Relaxed point defects in AgSnCuZnSe4 (I-4)

Each is one defect in a periodic cell, named by the atoms that it adds and removes. Nearby atoms may have rearranged, and its site needn't be the most stable one. Unless it was free, the lattice is the bulk crystal's, which may come from another functional.

One Se vacancy (Ag6Cu6Se23Sn6Zn6, charge -2), loosely relaxed in r2SCAN+rVV10:
47
Lattice="2.9223 -8.7669 -5.6958 2.9223 8.7669 -5.6958 8.7669 -2.9223 5.6958" pbc="T T T"
Cu 5.755 -2.954 -8.591
Zn 8.784 -0.22 -8.527
Cu 5.537 3.132 -8.177
Se 4.451 -4.496 -7.325
Se 7.194 -1.511 -7.291
Se 4.399 1.337 -7.267
Ag 8.908 -2.796 -5.679
Ag 3.019 2.978 -5.686
Sn 5.848 -0.035 -5.636
Sn 5.439 -6.197 -5.524
Ag 8.835 2.744 -5.45
Ag 3.467 -8.153 -5.251
Se 7.178 -4.426 -4.533
Se 13.276 -4.311 -4.231
Se 4.343 -1.505 -4.16
Se 10.364 -1.34 -4.154
Se 4.453 4.478 -4.131
Se 7.252 1.353 -3.987
Cu 8.555 -5.827 -3.123
Zn 5.895 -3.077 -2.996
Zn 11.617 -3.023 -2.944
Cu 2.904 -0.073 -2.839
Cu 8.842 -0.081 -2.804
Zn 5.756 2.928 -2.723
Se 6.734 -6.988 -2.051
Se 10.094 -4.521 -1.685
Se 7.319 -1.564 -1.6
Se 10.216 1.488 -1.564
Se 7.404 4.377 -1.574
Se 4.485 -4.528 -1.544
Se 4.239 1.47 -1.538
Se 10.411 -10.335 -1.409
Se 1.457 -1.302 -1.327
Sn 8.736 -8.476 -0.262
Ag 11.691 -5.954 -0.118
Sn 8.809 -2.989 -0.082
Sn 3.029 -2.946 -0.089
Ag 5.878 0.06 -0.084
Sn 8.827 2.947 0.017
Se 4.484 -1.539 1.542
Se 10.268 -1.547 1.457
Se 7.367 -4.34 1.557
Se 7.33 1.514 1.55
Se 10.265 -7.236 1.675
Zn 8.867 -5.729 2.939
Cu 5.977 -2.866 2.946
Zn 8.764 -0.092 2.853

One Ag vacancy (Ag5Cu6Se24Sn6Zn6, charge -1), loosely relaxed in r2SCAN+rVV10:
47
Lattice="2.9223 -8.7669 -5.6958 2.9223 8.7669 -5.6958 8.7669 -2.9223 5.6958" pbc="T T T"
Cu 5.774 -2.84 -8.605
Se 4.439 -4.381 -7.291
Se 7.258 -1.459 -7.26
Se 4.432 1.46 -7.263
Sn 5.787 -5.886 -5.693
Ag 2.926 -2.952 -5.691
Ag 8.78 -2.935 -5.691
Sn 5.831 -0.006 -5.699
Ag 2.924 2.925 -5.679
Se 4.274 -7.394 -4.312
Se 13.264 -4.289 -4.301
Se 7.28 -4.451 -4.15
Se 4.365 -1.412 -4.118
Se 10.245 -1.412 -4.139
Se 7.295 1.414 -4.137
Se 4.386 4.455 -4.126
Zn 5.789 -8.725 -2.92
Cu 2.992 -5.919 -2.922
Zn 11.754 -2.962 -2.913
Cu 8.773 0 -2.851
Cu 8.767 -5.849 -2.846
Zn 5.838 -2.935 -2.85
Cu 2.854 -0.063 -2.778
Zn 5.837 2.933 -2.842
Se 7.341 -7.33 -1.576
Se 4.319 -4.4 -1.582
Se 10.206 -4.378 -1.582
Se 7.353 -1.472 -1.559
Se 4.324 1.463 -1.566
Se 10.19 1.473 -1.566
Se 7.38 4.372 -1.566
Se 10.308 -10.327 -1.4
Se 1.383 -1.362 -1.398
Sn 8.802 -8.794 -0.033
Ag 5.856 -5.838 0.005
Sn 2.907 -2.894 -0.029
Sn 8.785 -2.936 -0.002
Ag 5.834 0.002 0.019
Sn 8.819 2.951 0.034
Se 10.219 -7.364 1.575
Se 7.324 -4.33 1.57
Se 4.383 -1.523 1.581
Se 10.22 -1.51 1.576
Se 7.333 1.511 1.564
Zn 8.833 -5.802 2.899
Cu 5.912 -2.859 2.915
Zn 8.71 -0.046 2.911

One Sn vacancy (Ag6Cu6Se24Sn5Zn6, charge -4), relaxed in r2SCAN+rVV10:
47
Lattice="2.9223 -8.7669 -5.6958 2.9223 8.7669 -5.6958 8.7669 -2.9223 5.6958" pbc="T T T"
Ag 5.835 -0.001 -11.304
Cu 6.02 -2.861 -8.451
Zn 8.66 -0.178 -8.471
Cu 5.681 2.893 -8.459
Se 4.447 -4.35 -7.245
Se 7.097 -1.254 -7.129
Se 4.596 1.287 -7.139
Ag 8.609 -2.825 -5.838
Ag 3.064 2.801 -5.805
Sn 5.86 -5.861 -5.693
Sn 11.636 0.022 -5.699
Sn 5.854 5.775 -5.697
Ag 3.036 -2.763 -5.57
Ag 8.678 2.763 -5.555
Se 4.582 -1.23 -4.275
Se 7.113 1.222 -4.292
Se 10.175 -1.408 -4.168
Se 4.388 -7.208 -4.091
Se 7.275 -4.394 -4.129
Se 4.4 4.393 -4.12
Se 13.148 -4.447 -4.041
Zn 5.642 -2.834 -2.956
Zn 6.021 2.81 -2.979
Cu 3.009 -0.148 -2.919
Cu 8.681 0.125 -2.933
Cu 8.759 -5.801 -2.84
Zn 11.77 -2.694 -2.766
Zn 11.693 2.888 -2.834
Cu 8.769 5.824 -2.85
Se 10.189 -10.214 -1.554
Se 7.331 -7.322 -1.616
Se 4.351 -4.433 -1.558
Se 10.219 -4.34 -1.58
Se 7.372 -1.488 -1.622
Se 4.314 1.477 -1.619
Se 1.497 -1.475 -1.525
Se 10.188 1.435 -1.529
Se 7.322 4.385 -1.538
Ag 5.877 0.026 -0.078
Sn 8.767 -2.914 -0.021
Sn 8.817 2.98 0.002
Se 10.238 -7.314 1.497
Se 7.308 -4.378 1.538
Se 4.407 -1.504 1.505
Se 7.327 1.524 1.546
Se 10.245 -1.527 1.571
Zn 8.817 0.015 2.848

One Sn vacancy (Ag6Cu6Se24Sn5Zn6, charge -3, atomic moments summing to 0.8 μB), relaxed in r2SCAN+rVV10:
47
Lattice="2.9223 -8.7669 -5.6958 2.9223 8.7669 -5.6958 8.7669 -2.9223 5.6958" pbc="T T T"
Ag 5.834 0.006 -11.315
Cu 6.01 -2.879 -8.484
Zn 8.651 -0.128 -8.486
Cu 5.703 2.91 -8.485
Se 4.443 -4.344 -7.236
Se 7.06 -1.255 -7.17
Se 4.61 1.31 -7.182
Ag 8.602 -2.804 -5.822
Ag 3.057 2.791 -5.775
Sn 5.881 -5.846 -5.708
Sn 11.645 0.015 -5.702
Sn 5.854 5.793 -5.694
Ag 3.038 -2.761 -5.558
Ag 8.667 2.768 -5.569
Se 4.583 -1.218 -4.281
Se 7.133 1.223 -4.276
Se 10.186 -1.412 -4.151
Se 4.396 -7.196 -4.118
Se 13.142 -4.457 -4.073
Se 7.276 -4.381 -4.131
Se 4.419 4.379 -4.114
Zn 5.641 -2.826 -2.96
Cu 3.007 -0.158 -2.915
Cu 8.693 0.107 -2.922
Zn 6.036 2.799 -2.946
Cu 8.777 5.819 -2.858
Cu 8.748 -5.796 -2.843
Zn 11.768 -2.764 -2.768
Zn 11.695 2.9 -2.831
Se 10.191 -10.216 -1.558
Se 7.332 -7.317 -1.604
Se 4.353 -4.417 -1.551
Se 10.215 -4.358 -1.564
Se 7.364 -1.493 -1.614
Se 4.316 1.468 -1.617
Se 1.496 -1.469 -1.522
Se 10.202 1.418 -1.531
Se 7.321 4.405 -1.526
Ag 5.865 0.011 -0.067
Sn 8.765 -2.911 -0.014
Sn 8.793 2.952 0.002
Se 10.24 -7.312 1.506
Se 7.307 -4.384 1.533
Se 4.391 -1.5 1.534
Se 10.248 -1.532 1.58
Se 7.312 1.517 1.554
Zn 8.817 0.02 2.856

One interstitial Se atom (Ag6Cu6Se25Sn6Zn6, charge -2), loosely relaxed in r2SCAN+rVV10:
49
Lattice="2.9223 -8.7669 -5.6958 2.9223 8.7669 -5.6958 8.7669 -2.9223 5.6958" pbc="T T T"
Cu 5.949 -2.948 -8.619
Cu 6.011 2.883 -8.36
Se 4.443 -4.409 -7.422
Se 7.294 -1.379 -7.379
Se 4.493 1.366 -7.255
Ag 9.094 -2.663 -6.014
Sn 5.787 -5.803 -5.768
Sn 5.848 -0.102 -5.683
Ag 8.844 2.661 -5.44
Sn 10.91 0.721 -4.874
Se 7.307 -4.121 -4.562
Se 4.171 -7.181 -4.35
Se 4.435 4.422 -4.265
Se 4.339 -1.543 -4.197
Se 13.096 -4.579 -4.138
Se 10.249 -1.673 -3.963
Se 7.201 1.262 -4.006
Cu 8.697 -5.502 -3.217
Zn 5.707 -8.537 -3.01
Zn 5.873 -3.004 -2.909
Cu 2.983 -0.007 -2.945
Zn 5.808 2.952 -2.867
Zn 11.745 -3.086 -2.764
Cu 8.71 -0.248 -2.771
Se 6.911 -6.687 -2.09
Se 10.136 1.501 -1.755
Se 7.442 4.32 -1.677
Se 8.741 -8.499 -1.613
Se 10.168 -4.543 -1.573
Se 4.327 1.477 -1.585
Se 1.592 -1.315 -1.462
Se 4.541 -4.446 -1.416
Se 7.228 -1.539 -1.445
Ag 11.719 0.133 -0.245
Sn 8.816 -2.991 -0.06
Ag 11.619 -6.11 -0.043
Sn 3.051 -2.879 -0.047
Sn 8.705 2.773 -0.032
Ag 11.52 5.686 0.049
Ag 5.729 0.014 0.074
Se 10.389 -1.515 1.332
Se 7.455 -4.399 1.546
Se 7.25 1.471 1.633
Se 4.322 -1.501 1.674
Se 10.386 -7.393 1.811
Cu 5.952 -2.976 2.74
Zn 8.877 -0.182 2.737
Zn 9.02 -5.764 2.919
Se 7.487 -1.661 3.982

One interstitial Se atom (Ag6Cu6Se25Sn6Zn6, charge -1, atomic moments summing to 0.7 μB), loosely relaxed in r2SCAN+rVV10:
49
Lattice="2.9223 -8.7669 -5.6958 2.9223 8.7669 -5.6958 8.7669 -2.9223 5.6958" pbc="T T T"
Cu 5.901 -2.96 -8.59
Cu 5.996 2.928 -8.369
Se 4.394 -4.397 -7.393
Se 7.271 -1.401 -7.375
Se 4.507 1.388 -7.262
Ag 9.025 -2.663 -5.926
Sn 5.792 -5.796 -5.791
Sn 5.842 -0.104 -5.682
Ag 14.472 -3.014 -5.613
Ag 8.936 2.568 -5.493
Sn 11.015 0.699 -5.019
Se 7.307 -4.168 -4.504
Se 4.188 -7.146 -4.334
Se 4.346 -1.558 -4.189
Se 4.416 4.429 -4.225
Se 13.101 -4.525 -4.134
Se 10.207 -1.534 -3.95
Se 7.222 1.293 -4.031
Cu 8.723 -5.568 -3.187
Zn 5.678 -8.609 -3.047
Zn 5.863 -3.022 -2.882
Cu 2.984 -0.042 -2.927
Zn 5.805 2.943 -2.866
Zn 11.738 -2.998 -2.797
Cu 8.682 -0.151 -2.698
Se 6.935 -6.79 -2.119
Se 8.805 -8.658 -1.662
Se 7.395 4.365 -1.658
Se 10.172 -4.485 -1.622
Se 4.319 1.468 -1.596
Se 10.155 1.511 -1.649
Se 4.53 -4.474 -1.382
Se 7.214 -1.532 -1.443
Se 1.587 -1.329 -1.44
Ag 11.755 0.094 -0.189
Sn 8.807 -2.987 -0.068
Ag 11.557 -6.043 -0.038
Sn 3.024 -2.904 -0.031
Sn 8.718 2.873 -0.044
Ag 5.725 0.037 0.08
Se 10.408 -1.559 1.333
Se 7.434 -4.444 1.515
Se 4.33 -1.512 1.646
Se 7.319 1.492 1.559
Se 10.336 -7.35 1.828
Cu 5.938 -3.034 2.705
Zn 8.914 -0.159 2.679
Zn 8.949 -5.745 2.982
Se 7.56 -1.74 3.882

One interstitial Zn atom (Ag6Cu6Se24Sn6Zn7, charge +1, atomic moments summing to 0.7 μB), loosely relaxed in r2SCAN+rVV10:
49
Lattice="2.9223 -8.7669 -5.6958 2.9223 8.7669 -5.6958 8.7669 -2.9223 5.6958" pbc="T T T"
Cu 5.891 -2.893 -8.55
Cu 5.873 2.919 -8.483
Se 7.26 -1.411 -7.257
Se 4.503 -4.331 -7.215
Se 4.41 1.524 -7.203
Ag 2.994 -8.66 -5.738
Sn 5.888 -5.841 -5.689
Sn 5.845 0.035 -5.687
Ag 8.745 -2.771 -5.602
Se 4.348 -1.377 -4.167
Se 4.411 4.475 -4.155
Se 4.411 -7.215 -4.119
Se 7.316 -4.391 -4.146
Se 13.285 -4.331 -4.147
Se 10.248 -1.332 -4.059
Se 7.301 1.435 -4.117
Zn 5.722 -2.967 -2.957
Zn 5.848 -8.75 -2.859
Cu 8.716 -5.854 -2.886
Zn 11.766 -2.865 -2.877
Zn 5.848 2.957 -2.87
Cu 2.987 0.013 -2.795
Cu 8.697 5.9 -2.785
Cu 8.706 0.026 -2.746
Se 10.403 -4.576 -1.847
Se 7.362 -7.294 -1.583
Se 7.398 -1.639 -1.587
Se 1.532 -1.429 -1.558
Se 4.38 1.485 -1.564
Se 10.154 -10.186 -1.539
Se 4.374 -4.394 -1.523
Se 10.127 1.55 -1.489
Se 7.234 4.488 -1.518
Zn 8.76 -0.14 -0.052
Ag 5.906 -0.049 -0.079
Sn 8.762 -8.713 0.029
Ag 5.915 -5.859 0.032
Ag 11.663 -5.849 0.019
Sn 8.814 -3.401 -0.025
Sn 2.966 -2.885 -0.011
Sn 8.781 3.189 0.014
Ag 11.639 0.01 0.09
Se 4.408 -1.451 1.547
Se 7.447 1.484 1.466
Se 10.267 -7.353 1.598
Se 10.098 -1.515 1.578
Se 7.173 -4.445 1.796
Zn 8.857 -5.82 2.824
Zn 8.828 0.032 3.044

One interstitial Sn atom (Ag6Cu6Se24Sn7Zn6, charge +2), relaxed in r2SCAN+rVV10:
49
Lattice="2.9223 -8.7669 -5.6958 2.9223 8.7669 -5.6958 8.7669 -2.9223 5.6958" pbc="T T T"
Cu 5.837 -2.82 -8.444
Se 4.598 1.324 -7.436
Se 7.33 -1.477 -7.227
Se 4.342 -4.368 -7.05
Ag 3.198 2.639 -5.87
Ag 2.983 -8.769 -5.665
Sn 5.887 -0.038 -5.689
Sn 11.637 -0.005 -5.666
Sn 5.918 -5.865 -5.639
Ag 8.802 -2.949 -5.636
Se 13.087 -4.36 -4.183
Se 7.346 1.403 -4.168
Se 4.499 4.436 -4.157
Se 4.412 -7.255 -4.143
Se 10.161 -7.167 -4.096
Se 7.316 -4.402 -4.103
Se 4.405 -1.393 -4.119
Se 10.195 -1.406 -4.099
Zn 5.842 -8.767 -2.864
Cu 2.988 -5.789 -2.906
Zn 5.866 2.801 -2.867
Cu 8.693 -5.827 -2.785
Zn 5.847 -2.906 -2.844
Zn 11.617 -2.921 -2.837
Cu 2.957 -0.025 -2.817
Cu 8.778 0.025 -2.811
Se 7.238 4.481 -1.715
Se 7.33 -7.333 -1.556
Se 4.356 -4.377 -1.579
Se 10.164 -4.386 -1.553
Se 1.476 -1.449 -1.597
Se 7.344 -1.438 -1.572
Se 4.337 1.457 -1.561
Se 10.159 1.531 -1.588
Se 10.081 -10.337 -1.488
Sn 2.97 -2.849 -0.094
Sn 8.579 3.085 -0.116
Ag 5.854 -5.833 -0.022
Sn 8.717 -2.934 -0.038
Ag 5.924 0.049 -0.002
Ag 11.573 -5.733 0.142
Sn 10.461 1.29 1.424
Se 7.285 -4.328 1.543
Se 4.374 -1.44 1.498
Se 10.202 -7.376 1.573
Se 10.194 -1.584 1.617
Cu 5.8 -2.88 2.734
Zn 8.769 -5.825 2.784
Zn 8.571 -0.06 3.054

One interstitial Sn atom (Ag6Cu6Se24Sn7Zn6, charge +1, atomic moments summing to 0.7 μB), relaxed in r2SCAN+rVV10:
49
Lattice="2.9223 -8.7669 -5.6958 2.9223 8.7669 -5.6958 8.7669 -2.9223 5.6958" pbc="T T T"
Cu 5.837 -2.91 -8.469
Zn 8.753 -0.076 -8.538
Se 4.561 1.357 -7.395
Se 7.303 -1.531 -7.209
Se 4.417 -4.436 -7.033
Ag 8.88 -3.047 -5.663
Sn 5.884 -0.038 -5.705
Ag 8.753 2.934 -5.681
Sn 5.975 -5.899 -5.606
Ag 2.875 -2.903 -5.55
Sn 11.644 -0.055 -5.638
Ag 3.056 8.673 -5.621
Se 4.387 4.452 -4.311
Se 13.08 -4.401 -4.188
Se 7.32 1.387 -4.155
Se 4.43 -7.271 -4.113
Se 7.389 -4.446 -4.055
Se 10.19 -1.453 -4.07
Se 4.43 -1.415 -4.121
Se 10.242 -7.312 -3.794
Zn 5.809 2.907 -2.997
Cu 2.981 -5.802 -2.901
Zn 11.658 2.929 -2.852
Zn 11.66 -2.967 -2.823
Zn 5.889 -2.916 -2.845
Cu 3.024 0.005 -2.817
Cu 8.788 0.01 -2.793
Cu 8.692 -5.883 -2.658
Se 7.133 4.712 -2.064
Se 4.376 -4.38 -1.589
Se 1.523 -1.448 -1.639
Se 4.429 1.486 -1.569
Se 10.01 1.655 -1.578
Se 7.283 -7.395 -1.489
Se 10.205 -4.412 -1.5
Se 7.377 -1.464 -1.541
Se 10.084 -10.442 -1.405
Ag 11.802 -0.216 -0.249
Sn 8.183 3.293 -0.154
Sn 2.985 -2.844 -0.098
Sn 8.776 -2.937 0.003
Ag 6.144 0.225 -0.013
Se 4.4 -1.29 1.349
Sn 10.192 1.436 1.296
Se 7.302 -4.321 1.537
Se 10.175 -7.38 1.595
Se 10.239 -1.568 1.625
Cu 5.863 -2.711 2.568
Zn 8.678 -0.21 3.195

Se in place of one Ag atom (Ag5Cu6Se25Sn6Zn6, charge +3), loosely relaxed in r2SCAN+rVV10:
48
Lattice="2.9223 -8.7669 -5.6958 2.9223 8.7669 -5.6958 8.7669 -2.9223 5.6958" pbc="T T T"
Se 5.854 0.042 -11.325
Cu 5.863 -2.926 -8.553
Cu 5.812 2.925 -8.537
Zn 8.778 -0.083 -8.443
Se 4.388 -4.347 -7.291
Se 4.425 1.453 -7.253
Se 7.226 -1.478 -7.214
Sn 5.874 -5.784 -5.803
Ag 8.745 -2.97 -5.673
Sn 5.816 0.004 -5.667
Ag 2.922 2.906 -5.689
Ag 8.761 2.937 -5.667
Sn 11.625 0.025 -5.644
Sn 5.901 5.78 -5.621
Se 7.309 1.406 -4.153
Se 4.356 -7.239 -4.122
Se 7.255 -4.464 -4.119
Se 13.152 -4.46 -4.105
Se 4.367 -1.439 -4.123
Se 10.188 -1.439 -4.141
Se 4.373 4.405 -4.129
Cu 8.734 -5.839 -2.858
Cu 8.751 -0.007 -2.864
Zn 5.855 2.891 -2.878
Zn 11.631 2.908 -2.897
Zn 5.852 -2.899 -2.831
Zn 11.647 -2.865 -2.805
Cu 2.939 -0.027 -2.825
Cu 8.735 5.863 -2.849
Se 10.148 -10.194 -1.617
Se 7.344 -7.296 -1.573
Se 4.328 -4.388 -1.586
Se 10.18 -4.401 -1.592
Se 1.564 -1.489 -1.567
Se 7.358 -1.456 -1.561
Se 4.359 1.44 -1.56
Se 10.205 1.422 -1.589
Se 7.325 4.383 -1.582
Sn 8.754 2.876 -0.103
Ag 11.677 -5.815 0
Sn 8.782 -2.921 -0.034
Ag 5.911 0.033 0.013
Se 10.235 -7.335 1.548
Se 7.313 -4.306 1.55
Se 10.259 -1.546 1.543
Se 4.405 -1.454 1.56
Se 7.335 1.558 1.58
Zn 8.849 0.008 2.737

Se in place of one Ag atom (Ag5Cu6Se25Sn6Zn6, charge +1), loosely relaxed in r2SCAN+rVV10:
48
Lattice="2.9223 -8.7669 -5.6958 2.9223 8.7669 -5.6958 8.7669 -2.9223 5.6958" pbc="T T T"
Cu 5.737 -2.895 -8.598
Zn 8.758 -0.111 -8.485
Cu 5.737 2.928 -8.495
Se 4.396 -4.363 -7.27
Se 7.217 -1.514 -7.268
Se 4.392 1.4 -7.255
Sn 5.89 -5.773 -5.758
Ag 8.779 -2.908 -5.699
Sn 5.87 -0.001 -5.704
Ag 2.942 2.889 -5.677
Ag 8.749 2.916 -5.67
Sn 11.584 0.009 -5.601
Sn 5.865 5.738 -5.622
Se 13.149 -4.382 -4.22
Se 4.426 -1.458 -4.182
Se 4.396 -7.179 -4.107
Se 7.327 -4.428 -4.128
Se 10.186 -1.45 -4.06
Se 7.307 1.4 -4.113
Se 4.344 4.404 -4.078
Cu 3.018 0.002 -2.951
Zn 11.682 -3.027 -2.854
Zn 5.86 -2.936 -2.855
Cu 8.732 -5.869 -2.842
Cu 8.75 -0.004 -2.793
Zn 5.849 2.899 -2.828
Zn 11.602 2.924 -2.809
Cu 8.733 5.86 -2.789
Se 10.108 -10.126 -1.581
Se 7.303 -7.334 -1.566
Se 4.328 -4.418 -1.588
Se 1.673 -1.531 -1.631
Se 4.334 1.439 -1.562
Se 10.145 -4.428 -1.545
Se 7.331 -1.486 -1.542
Se 10.166 1.449 -1.504
Se 7.335 4.359 -1.546
Se 0.534 0.486 -0.438
Ag 11.657 -5.863 0.023
Sn 8.752 -2.946 0.003
Ag 5.836 -0.017 -0.006
Sn 8.747 2.923 0.041
Se 10.174 -7.331 1.585
Se 7.276 -4.321 1.59
Se 4.38 -1.516 1.555
Se 10.215 -1.537 1.564
Se 7.263 1.492 1.555
Zn 8.791 0.036 2.783

Se in place of one Cu atom (Ag6Cu5Se25Sn6Zn6, charge +1), relaxed in r2SCAN+rVV10:
48
Lattice="2.9223 -8.7669 -5.6958 2.9223 8.7669 -5.6958 8.7669 -2.9223 5.6958" pbc="T T T"
Se 5.376 2.335 -9.076
Cu 5.849 -2.947 -8.529
Zn 8.895 -0.083 -8.445
Se 7.262 -1.477 -7.262
Se 4.452 -4.4 -7.213
Se 4.205 1.283 -7.177
Sn 5.92 -5.831 -5.687
Ag 8.738 -2.943 -5.65
Sn 11.661 -0.016 -5.702
Ag 3.028 -2.883 -5.649
Sn 5.976 0.01 -5.649
Ag 2.947 3.03 -5.636
Se 4.608 -7.652 -4.401
Se 13.109 -4.478 -4.092
Se 7.295 -4.426 -4.064
Se 10.204 -1.402 -4.116
Se 4.453 -1.344 -4.119
Se 7.375 1.507 -4.142
Se 4.446 4.5 -4.142
Zn 11.505 -3.085 -2.906
Cu 2.988 0.07 -2.86
Cu 8.801 0.083 -2.855
Zn 5.878 2.975 -2.859
Cu 8.706 -5.905 -2.815
Zn 5.89 -2.853 -2.758
Cu 8.789 5.847 -2.809
Zn 11.621 3.086 -2.708
Se 10.189 -10.181 -1.568
Se 4.319 -4.262 -1.615
Se 1.588 -1.407 -1.59
Se 7.434 -1.399 -1.557
Se 4.407 1.505 -1.57
Se 7.288 -7.288 -1.48
Se 10.12 -4.48 -1.485
Se 10.192 1.51 -1.533
Se 7.357 4.414 -1.53
Ag 11.503 5.647 -0.139
Ag 5.781 -5.668 -0.048
Sn 3.004 -2.852 -0.002
Sn 8.79 -2.886 0.025
Ag 5.88 0.008 -0.012
Sn 8.714 2.909 0.029
Se 10.083 -7.17 1.529
Se 7.303 -4.291 1.565
Se 4.479 -1.496 1.583
Se 10.273 -1.468 1.559
Se 7.293 1.496 1.605
Zn 8.802 0.015 2.852

Se in place of one Zn atom (Ag6Cu6Se25Sn6Zn5, charge +1, atomic moments summing to 0.8 μB), loosely relaxed in r2SCAN+rVV10:
48
Lattice="2.9223 -8.7669 -5.6958 2.9223 8.7669 -5.6958 8.7669 -2.9223 5.6958" pbc="T T T"
Ag 5.863 0.006 -11.346
Zn 8.738 -0.002 -8.532
Cu 5.774 2.914 -8.476
Cu 5.647 -2.867 -8.428
Se 7.252 -1.514 -7.269
Se 4.36 -4.408 -7.173
Se 4.428 1.413 -7.177
Sn 5.801 -5.94 -5.68
Ag 8.693 -3.016 -5.686
Sn 5.885 -0.071 -5.668
Sn 11.679 -0.001 -5.682
Ag 2.971 2.97 -5.667
Ag 2.89 -2.91 -5.599
Se 13.11 -4.437 -4.184
Se 10.286 -1.569 -4.191
Se 7.645 1.107 -4.199
Se 4.217 4.681 -4.153
Se 4.325 -7.26 -4.051
Se 7.249 -4.482 -4.128
Se 4.378 -1.393 -4.09
Se 6.257 3.283 -3.478
Zn 5.82 -2.956 -2.855
Cu 8.737 -5.855 -2.84
Zn 11.715 -2.983 -2.788
Cu 2.908 0.095 -2.817
Zn 11.66 2.936 -2.849
Cu 8.936 -0.263 -2.747
Se 7.34 -7.318 -1.557
Se 1.462 -1.391 -1.618
Se 10.18 1.438 -1.564
Se 7.425 4.508 -1.62
Se 10.229 -10.188 -1.527
Se 4.283 -4.37 -1.541
Se 10.173 -4.425 -1.541
Se 7.316 -1.508 -1.525
Se 4.314 1.471 -1.549
Sn 2.902 -2.8 -0.051
Ag 5.816 -5.83 -0.019
Sn 8.774 -2.94 0.001
Ag 5.803 0.031 -0.025
Sn 8.726 2.86 -0.007
Se 7.293 -4.335 1.547
Se 10.219 -1.478 1.53
Se 10.182 -7.369 1.61
Se 4.376 -1.475 1.572
Se 7.261 1.5 1.569
Cu 5.946 -2.816 2.832
Zn 8.775 0.019 2.83

Ag in place of one Se atom (Ag7Cu6Se23Sn6Zn6, charge -1), loosely relaxed in r2SCAN+rVV10:
48
Lattice="2.9223 -8.7669 -5.6958 2.9223 8.7669 -5.6958 8.7669 -2.9223 5.6958" pbc="T T T"
Cu 5.781 -2.899 -8.585
Zn 8.895 -0.374 -8.402
Cu 5.407 3.159 -8.129
Se 4.395 -4.413 -7.366
Se 7.203 -1.547 -7.205
Se 4.366 1.322 -7.205
Sn 5.507 -6.116 -5.735
Ag 3.035 3.028 -5.68
Ag 8.92 -2.867 -5.644
Sn 5.858 -0.022 -5.595
Ag 8.809 2.845 -5.458
Ag 3.478 -8.115 -5.325
Se 7.183 -4.478 -4.49
Se 13.312 -4.268 -4.234
Se 4.347 -1.494 -4.138
Se 10.359 -1.346 -4.138
Se 4.463 4.511 -4.105
Se 7.285 1.379 -3.998
Ag 4.679 -6.847 -3.202
Cu 8.565 -5.868 -3.078
Zn 5.888 -3.07 -2.995
Zn 11.638 -3.028 -2.933
Cu 2.883 -0.057 -2.863
Cu 8.849 -0.052 -2.801
Zn 5.809 2.956 -2.771
Se 6.976 -7.179 -1.796
Se 10.089 -4.5 -1.693
Se 4.465 -4.571 -1.599
Se 7.321 -1.547 -1.625
Se 4.293 1.453 -1.597
Se 10.226 1.505 -1.557
Se 7.424 4.392 -1.562
Se 10.44 -10.333 -1.438
Se 1.427 -1.243 -1.351
Sn 8.84 -8.566 -0.149
Ag 11.662 -5.891 -0.091
Sn 8.814 -2.95 -0.092
Sn 3.01 -2.904 -0.092
Ag 5.901 0.059 -0.083
Sn 8.859 2.969 0.031
Se 10.282 -1.515 1.442
Se 7.359 -4.284 1.55
Se 4.535 -1.532 1.547
Se 7.336 1.539 1.539
Se 10.239 -7.169 1.693
Zn 8.765 -0.074 2.784
Zn 8.809 -5.665 2.963
Cu 5.978 -2.868 2.952

Ag in place of one Se atom (Ag7Cu6Se23Sn6Zn6, charge -3), relaxed in r2SCAN+rVV10:
48
Lattice="2.9223 -8.7669 -5.6958 2.9223 8.7669 -5.6958 8.7669 -2.9223 5.6958" pbc="T T T"
Zn 8.404 -0.329 -8.758
Cu 5.797 -2.764 -8.643
Cu 5.381 3.218 -8.123
Se 4.412 -4.325 -7.48
Se 4.347 1.379 -7.123
Se 7.248 -1.673 -7.045
Sn 5.503 -6.034 -5.775
Ag 2.974 3.122 -5.664
Ag 9.046 -2.975 -5.57
Sn 5.878 -0.052 -5.629
Ag 8.886 2.786 -5.563
Ag 3.749 -8.284 -5.012
Se 7.303 -4.544 -4.41
Se 13.393 -4.126 -4.314
Se 4.362 -1.5 -4.135
Se 10.379 -1.336 -4.099
Se 7.288 1.403 -4.055
Se 4.452 4.574 -4.133
Ag 4.712 -6.716 -3.108
Zn 5.953 -3.08 -3.041
Cu 8.581 -6.006 -2.937
Zn 11.739 -2.996 -2.925
Cu 2.902 -0.018 -2.889
Cu 8.829 -0.011 -2.811
Zn 5.818 3.014 -2.831
Se 7.077 -7.44 -1.706
Se 4.537 -4.578 -1.655
Se 10.135 -4.489 -1.71
Se 7.326 -1.528 -1.638
Se 4.327 1.506 -1.649
Se 10.176 1.553 -1.554
Se 7.469 4.37 -1.608
Se 1.307 -1.115 -1.451
Se 10.586 -10.407 -1.327
Sn 8.884 -8.689 -0.16
Sn 2.977 -2.82 -0.195
Ag 11.693 -5.934 -0.094
Sn 8.828 -2.95 -0.112
Ag 5.683 -0.102 -0.091
Sn 8.79 2.967 0.16
Se 10.261 -1.486 1.423
Se 7.29 -4.234 1.494
Se 7.209 1.347 1.531
Se 10.173 -7.158 1.66
Se 4.416 -1.574 1.664
Zn 8.731 -0.064 2.831
Zn 8.719 -5.627 2.934
Cu 6.031 -2.807 3.029
